Relaxed surfaces of Pd16S7 (I-43m)

Miller indices refer to the conventional cell with roughly a = 9.0 Å. A slab's termination, or an adsorbate's site, needn't be the most stable one. Unless it was free, the lattice is the bulk crystal's, which may come from another functional.

A (111) slab (64 Pd and 28 S atoms), relaxed in r2SCAN with the first 43 atoms held:
92
Lattice="12.7088 0 0 6.3544 11.0062 0 0 0 25.4203" pbc="T T F"
S 0 0 10.498
Pd 6.354 0.636 10.745
Pd 3.728 5.185 10.745
Pd 8.981 5.185 10.745
Pd 11.131 3.394 10.763
Pd 14.286 3.394 10.763
Pd 8.505 7.943 10.763
Pd 16.913 7.943 10.763
Pd 10.083 10.675 10.763
Pd 15.335 10.675 10.763
S 12.709 5.045 11.146
S 10.723 8.484 11.146
S 14.694 8.484 11.146
Pd 4.777 2.758 11.663
Pd 7.932 2.758 11.663
Pd 6.354 5.49 11.663
Pd 12.709 7.337 12.139
Pd 12.709 1.7 12.328
Pd 7.827 10.156 12.328
Pd 17.591 10.156 12.328
S 6.354 0 12.93
S 3.177 5.503 12.93
S 9.532 5.503 12.93
S 6.354 3.669 13.092
Pd 12.709 4.305 13.34
Pd 10.083 8.854 13.34
Pd 15.335 8.854 13.34
Pd 4.204 0.605 13.358
Pd 8.505 0.605 13.358
Pd 2.626 3.338 13.358
Pd 10.083 3.338 13.358
Pd 4.777 7.063 13.358
Pd 7.932 7.063 13.358
S 1.986 1.146 13.74
S 10.723 1.146 13.74
S 6.354 8.713 13.74
Pd 11.131 6.427 14.257
Pd 14.286 6.427 14.257
Pd 12.709 9.159 14.257
Pd 0 0 14.733
Pd 4.882 2.819 14.923
Pd 7.827 2.819 14.923
Pd 6.354 5.369 14.923
S 12.709 3.648 7.647
S 9.514 9.182 7.647
S 15.904 9.182 7.647
Pd 4.845 2.797 7.658
Pd 7.864 2.797 7.658
Pd 6.354 5.412 7.658
Pd 10.606 4.258 8.148
Pd 14.812 4.258 8.148
Pd 8.991 7.056 8.148
Pd 16.427 7.056 8.148
Pd 11.094 10.698 8.148
Pd 14.324 10.698 8.148
Pd 2.606 1.505 8.335
Pd 10.103 1.505 8.335
Pd 6.354 7.997 8.335
S 6.354 1.259 8.508
S 4.268 4.874 8.508
S 8.441 4.874 8.508
Pd 12.709 1.856 9.079
Pd 7.962 10.078 9.079
Pd 17.456 10.078 9.079
Pd 6.354 3.669 9.738
Pd 11.226 6.481 9.842
Pd 14.192 6.481 9.842
Pd 12.709 9.05 9.842
S 3.159 1.824 10.426
S 9.549 1.824 10.426
S 6.354 7.358 10.426
S 12.709 3.777 15.598
S 12.709 7.337 15.642
S 9.626 9.118 15.598
S 15.792 9.118 15.598
Pd 2.585 1.493 15.863
Pd 10.123 1.493 15.863
Pd 10.483 4.277 15.909
Pd 14.935 4.277 15.909
Pd 8.946 6.94 15.909
Pd 16.472 6.94 15.909
Pd 6.354 8.021 15.863
Pd 11.172 10.795 15.909
Pd 14.246 10.795 15.909
S 6.354 1.413 16.382
S 4.401 4.797 16.382
S 8.308 4.797 16.382
Pd 12.709 1.852 16.72
Pd 7.958 10.08 16.72
Pd 17.46 10.08 16.72
Pd 6.354 3.669 17.182
S 0 0 18.068

A (111) slab (64 Pd and 28 S atoms), relaxed in r2SCAN with the first 46 atoms held:
92
Lattice="12.7088 0 0 6.3544 11.0062 0 0 0 25.6098" pbc="T T F"
S 3.177 1.834 10.525
S 9.532 1.834 10.525
S 6.354 7.337 10.525
S 0 0 10.687
Pd 6.354 0.636 10.935
Pd 3.728 5.185 10.935
Pd 8.981 5.185 10.935
Pd 11.131 3.394 10.953
Pd 14.286 3.394 10.953
Pd 8.505 7.943 10.953
Pd 16.913 7.943 10.953
Pd 10.083 10.675 10.953
Pd 15.335 10.675 10.953
S 12.709 5.045 11.335
S 10.723 8.484 11.335
S 14.694 8.484 11.335
Pd 4.777 2.758 11.853
Pd 7.932 2.758 11.853
Pd 6.354 5.49 11.853
Pd 12.709 7.337 12.328
Pd 12.709 1.7 12.518
Pd 7.827 10.156 12.518
Pd 17.591 10.156 12.518
S 6.354 0 13.119
S 3.177 5.503 13.119
S 9.532 5.503 13.119
S 6.354 3.669 13.281
Pd 4.204 0.605 13.547
Pd 8.505 0.605 13.547
Pd 2.626 3.338 13.547
Pd 10.083 3.338 13.547
Pd 12.709 4.305 13.529
Pd 4.777 7.063 13.547
Pd 7.932 7.063 13.547
Pd 10.083 8.854 13.529
Pd 15.335 8.854 13.529
S 1.986 1.146 13.93
S 10.723 1.146 13.93
S 6.354 8.713 13.93
Pd 11.131 6.427 14.447
Pd 14.286 6.427 14.447
Pd 12.709 9.159 14.447
Pd 0 0 14.923
Pd 4.882 2.819 15.112
Pd 7.827 2.819 15.112
Pd 6.354 5.369 15.112
Pd 0 0 7.426
S 12.709 3.672 7.831
S 9.535 9.17 7.831
S 15.883 9.17 7.831
Pd 4.787 2.764 7.896
Pd 7.921 2.764 7.896
Pd 6.354 5.478 7.896
Pd 10.596 4.259 8.333
Pd 14.821 4.259 8.333
Pd 8.987 7.047 8.333
Pd 16.431 7.047 8.333
Pd 11.099 10.706 8.333
Pd 14.319 10.706 8.333
Pd 2.503 1.445 8.447
Pd 10.206 1.445 8.447
Pd 6.354 8.116 8.447
S 6.354 1.273 8.7
S 4.279 4.867 8.7
S 8.429 4.867 8.7
Pd 12.709 1.907 9.302
Pd 8.006 10.053 9.302
Pd 17.412 10.053 9.302
Pd 6.354 3.669 9.927
Pd 11.228 6.482 10.029
Pd 14.19 6.482 10.029
Pd 12.709 9.048 10.029
S 12.709 3.76 15.791
S 12.709 7.337 15.834
S 9.61 9.126 15.791
S 15.807 9.126 15.791
Pd 2.588 1.494 16.051
Pd 10.121 1.494 16.051
Pd 10.489 4.283 16.069
Pd 14.929 4.283 16.069
Pd 8.954 6.942 16.069
Pd 16.464 6.942 16.069
Pd 6.354 8.018 16.051
Pd 11.174 10.787 16.069
Pd 14.244 10.787 16.069
S 6.354 1.414 16.445
S 4.402 4.796 16.445
S 8.307 4.796 16.445
Pd 12.709 1.839 16.921
Pd 7.947 10.086 16.921
Pd 17.47 10.086 16.921
S 0 0 18.283

A (110) slab (64 Pd and 28 S atoms), relaxed in r2SCAN with the first 36 atoms held:
92
Lattice="8.9865 0 0 0 12.7088 0 0 0 26.9888" pbc="T T F"
S 4.493 0 11.917
Pd 1.041 1.473 11.917
S 7.583 1.986 11.917
Pd 3.752 2.151 11.917
Pd 8.245 4.204 11.917
S 3.089 4.369 11.917
Pd 5.534 4.882 11.917
S 0 6.354 11.917
Pd 5.534 7.827 11.917
S 3.089 8.34 11.917
Pd 8.245 8.505 11.917
Pd 3.752 10.558 11.917
S 7.583 10.723 11.917
Pd 1.041 11.236 11.917
Pd 7.945 0 13.389
Pd 3.452 6.354 13.389
Pd 6.014 2.626 13.494
Pd 1.521 3.728 13.494
Pd 1.521 8.981 13.494
Pd 6.014 10.083 13.494
S 1.404 0 13.902
S 5.897 6.354 13.902
Pd 5.235 0 14.068
Pd 0.742 6.354 14.068
Pd 2.973 1.578 14.543
Pd 7.466 4.777 14.543
Pd 7.466 7.932 14.543
Pd 2.973 11.131 14.543
S 0 3.177 15.094
S 4.493 3.177 15.094
S 0 9.532 15.094
S 4.493 9.532 15.094
Pd 7.466 1.578 15.645
Pd 2.973 4.777 15.645
Pd 2.973 7.932 15.645
Pd 7.466 11.131 15.645
Pd 1.563 2.681 7.368
Pd 6.056 3.673 7.368
S 1.547 6.384 7.619
S 6.041 12.679 7.619
Pd 0.768 0.028 7.957
Pd 5.261 6.326 7.957
Pd 7.538 1.584 8.205
Pd 3.045 4.771 8.205
Pd 3.107 7.958 8.248
Pd 7.6 11.105 8.248
S 0.11 9.463 8.558
S 4.603 9.601 8.558
S 4.452 3.122 8.739
S 8.945 3.233 8.739
Pd 3.035 1.457 9.28
Pd 7.528 4.898 9.28
Pd 7.535 7.964 9.306
Pd 3.042 11.099 9.306
Pd 0.811 6.377 9.796
Pd 5.304 12.686 9.796
S 5.975 6.416 10.041
S 1.481 12.647 10.041
Pd 6.011 2.62 10.318
Pd 1.517 3.735 10.318
Pd 1.548 8.985 10.267
Pd 6.041 10.079 10.267
Pd 8.012 0.006 10.42
Pd 3.519 6.349 10.42
Pd 5.179 6.382 16.156
Pd 0.685 12.681 16.156
S 5.9 0.016 16.301
S 1.406 6.339 16.301
Pd 3.477 0.091 16.625
Pd 7.97 6.263 16.625
Pd 1.537 2.577 16.716
Pd 6.03 3.778 16.716
Pd 5.889 9.053 16.748
Pd 1.396 10.01 16.748
Pd 5.393 1.524 18.052
Pd 0.9 4.83 18.052
Pd 0.722 7.701 18.094
Pd 5.215 11.362 18.094
Pd 8.146 2.228 18.226
Pd 3.653 4.126 18.226
S 3.1 1.81 18.284
S 7.593 4.545 18.284
S 8.975 0.054 18.368
S 4.482 6.301 18.368
Pd 3.534 8.41 18.352
Pd 8.027 10.653 18.352
Pd 6.721 6.774 18.9
Pd 2.228 12.289 18.9
Pd 5.904 9.207 19.52
Pd 1.41 9.857 19.52
S 8.214 8.651 19.62
S 3.721 10.413 19.62

A (211) slab (48 Pd and 21 S atoms), relaxed in r2SCAN with the first 28 atoms held:
69
Lattice="7.7825 0 0 0 12.7088 0 0 0 26.6622" pbc="T T F"
Pd 5.598 0 11.445
Pd 0.428 2.151 11.414
Pd 0.428 10.558 11.414
S 0.811 4.369 11.955
S 0.811 8.34 11.955
S 3.405 0 12.185
Pd 3.004 3.728 12.325
Pd 3.004 8.981 12.325
Pd 7.181 6.354 12.509
S 5.188 3.177 12.643
Pd 3.922 6.354 12.63
S 5.188 9.532 12.643
Pd 1.993 1.473 13.627
Pd 6.516 1.578 13.567
Pd 6.516 11.131 13.567
Pd 1.993 11.236 13.627
Pd 0.428 3.728 14.147
Pd 0.428 8.981 14.147
Pd 5.616 4.777 14.203
Pd 5.616 7.932 14.203
S 0.162 0 14.477
Pd 4.398 0 14.477
S 2.594 6.354 14.477
Pd 3.022 4.204 15.083
Pd 0.41 6.354 15.114
Pd 3.022 8.505 15.083
S 3.405 1.986 15.624
S 3.405 10.723 15.624
S 5.782 1.943 8.281
S 5.782 10.765 8.281
Pd 7.002 0 8.411
Pd 0.212 2.624 8.749
Pd 0.212 10.084 8.749
Pd 4.393 0 8.902
S 2.4 3.182 8.923
S 2.4 9.527 8.923
Pd 1.671 0 9.153
Pd 3.766 4.746 9.865
Pd 3.766 7.962 9.865
Pd 7.118 4.875 10.2
Pd 7.118 7.834 10.2
Pd 5.548 2.658 10.445
Pd 5.548 10.051 10.445
Pd 3.008 1.705 10.595
S 5.238 6.354 10.629
Pd 3.008 11.004 10.595
S 0.019 0 10.745
Pd 1.77 6.354 10.938
S 5.991 6.354 15.89
Pd 5.63 2.67 15.965
Pd 5.63 10.039 15.965
Pd 2.057 0 16.183
Pd 6.568 0 16.377
S 0.028 3.307 16.396
S 0.028 9.402 16.396
Pd 4.576 4.953 17.203
Pd 4.576 7.756 17.203
Pd 1.477 4.89 17.273
Pd 1.477 7.819 17.273
Pd 3.092 2.625 17.74
Pd 3.092 10.084 17.74
Pd 0.523 1.631 17.822
Pd 0.523 11.078 17.822
S 5.249 0 18.247
S 3.004 6.354 18.184
Pd 5.711 2.126 18.557
Pd 5.711 10.583 18.557
Pd 3.08 0 18.671
S 0.907 0 19.391

A (100) slab (48 Pd and 21 S atoms), relaxed in r2SCAN with the first 26 atoms held:
69
Lattice="8.9865 0 0 0 8.9865 0 0 0 27.7597" pbc="T T F"
S 4.493 0 11.633
S 0 4.493 11.633
S 4.493 4.493 11.633
Pd 6.014 2.973 12.375
Pd 2.973 6.014 12.375
Pd 1.041 1.041 12.674
Pd 7.945 7.945 12.674
S 7.583 1.404 13.037
S 1.404 7.583 13.037
Pd 3.752 1.521 13.154
Pd 1.521 3.752 13.154
Pd 7.466 5.235 13.154
Pd 5.235 7.466 13.154
Pd 6.014 0.742 14.606
Pd 8.245 2.973 14.606
Pd 0.742 6.014 14.606
Pd 2.973 8.245 14.606
S 3.089 3.089 14.723
S 5.897 5.897 14.723
Pd 5.534 3.452 15.085
Pd 3.452 5.534 15.085
Pd 1.521 1.521 15.385
Pd 7.466 7.466 15.385
S 0 0 16.126
S 4.493 0 16.126
S 0 4.493 16.126
S 0.429 4.984 7.241
Pd 1.615 6.977 7.826
Pd 7.577 1.504 8.063
Pd 5.579 5.381 8.345
S 5.939 3.013 8.416
Pd 3.605 3.417 8.36
Pd 0.814 3.133 8.596
S 3.337 5.77 8.57
Pd 2.789 0.631 8.713
Pd 8.183 6.147 8.753
Pd 6.128 8.205 8.754
Pd 5.233 1.496 10.045
S 1.32 1.481 10.127
Pd 7.461 3.72 10.075
Pd 3.752 7.449 10.095
Pd 1.606 5.272 10.162
S 7.573 7.643 10.335
Pd 1.01 8.036 10.416
Pd 7.935 1.044 10.644
Pd 2.957 2.937 10.923
Pd 6.029 6.039 10.939
Pd 7.422 1.509 16.816
Pd 1.538 7.45 16.81
Pd 5.524 5.603 17.141
Pd 3.513 3.379 17.165
S 3.113 5.918 17.405
S 6.013 3.182 17.452
Pd 0.78 2.88 17.596
Pd 2.967 0.71 17.72
Pd 8.19 5.991 17.682
Pd 5.928 8.317 17.78
Pd 1.616 5.26 18.984
Pd 3.692 7.297 19.034
Pd 7.632 3.623 19.097
S 1.238 1.184 19.213
Pd 5.201 1.946 19.189
S 7.433 7.456 19.341
Pd 7.885 0.828 19.377
Pd 0.874 7.881 19.4
Pd 5.897 5.698 19.806
Pd 2.609 2.919 19.938
S 4.634 3.887 20.354
S 0.455 4.053 20.489
